Relaxed structures: F-43m BeTe(110) on F-43m SiGe(110)

1 cell of BeTe(110) on 1 of SiGe(110), with [1-10] along [1-10]; the film is strained by −2.0% and −2.0% in the plane and +1.2% along its normal. The learned potential PET-MAD placed the film on the substrate, for up to three pairs of terminations. DFT then relaxed up to 6 Å on each side of the interface, with the rest of the substrate held and the rest of the film rigid, and the same atoms of each slab alone.

The interface (10 Be, 12 Ge, 2 H, 12 Si and 10 Te atoms), relaxed in r2SCAN+rVV10:
46
Lattice="3.9106 0 0 0 5.5305 0 0 0 57.6" pbc="T T F"
H 0.014 0.519 7.317
H 1.962 3.64 7.287
Si 0.007 1.399 8.524
Ge 1.963 2.748 8.54
Ge 0.007 0.002 10.459
Si 1.961 4.153 10.459
Si 0.003 1.384 12.412
Ge 1.959 2.767 12.414
Ge 0 0 14.368
Si 1.955 4.148 14.368
Si 0 1.383 16.323
Ge 1.955 2.765 16.323
Ge 0 0 18.279
Si 1.955 4.148 18.279
Si 0 1.383 20.234
Ge 1.955 2.765 20.234
Ge 0 0 22.189
Si 1.955 4.148 22.189
Si 0 1.383 24.145
Ge 1.955 2.765 24.145
Ge 3.909 0.006 26.105
Si 1.953 4.152 26.097
Ge 1.951 2.752 28.043
Si 3.907 1.369 28.076
Si 1.95 4.269 29.89
Ge 3.905 0.099 30.111
Be 3.903 1.375 31.94
Te 1.948 2.807 32.043
Te 3.902 0.098 34.023
Be 1.947 4.229 34.026
Be 3.901 1.452 36.034
Te 1.946 2.859 36.035
Te 3.901 0.095 38.05
Be 1.945 4.218 38.051
Be 3.9 1.453 40.071
Te 1.945 2.861 40.07
Te 3.901 0.095 42.091
Be 1.945 4.218 42.092
Be 3.9 1.453 44.112
Te 1.945 2.861 44.111
Te 3.902 0.109 46.134
Be 1.946 4.234 46.1
Te 1.947 2.865 48.108
Be 3.902 1.444 48.21
Be 1.945 4.646 49.667
Te 3.902 0.229 50.333

The strained slab of F-43m BeTe(110) alone (10 Be and 10 Te atoms), relaxed in r2SCAN+rVV10:
20
Lattice="3.9106 0 0 0 5.5305 0 0 0 32" pbc="T T F"
Te 1.942 3.003 6.748
Be 3.896 1.888 7.414
Be 1.944 4.217 8.87
Te 3.898 0.109 8.972
Te 1.945 2.881 10.945
Be 3.899 1.474 10.98
Te 3.897 0.103 12.969
Be 1.942 4.226 12.97
Be 3.897 1.461 14.99
Te 1.942 2.868 14.989
Te 3.897 0.103 17.01
Be 1.942 4.226 17.011
Be 3.897 1.461 19.032
Te 1.942 2.868 19.03
Be 1.943 4.241 21.02
Te 3.898 0.117 21.053
Te 1.944 2.873 23.027
Be 3.899 1.451 23.129
Be 1.942 4.654 24.587
Te 3.898 0.237 25.252
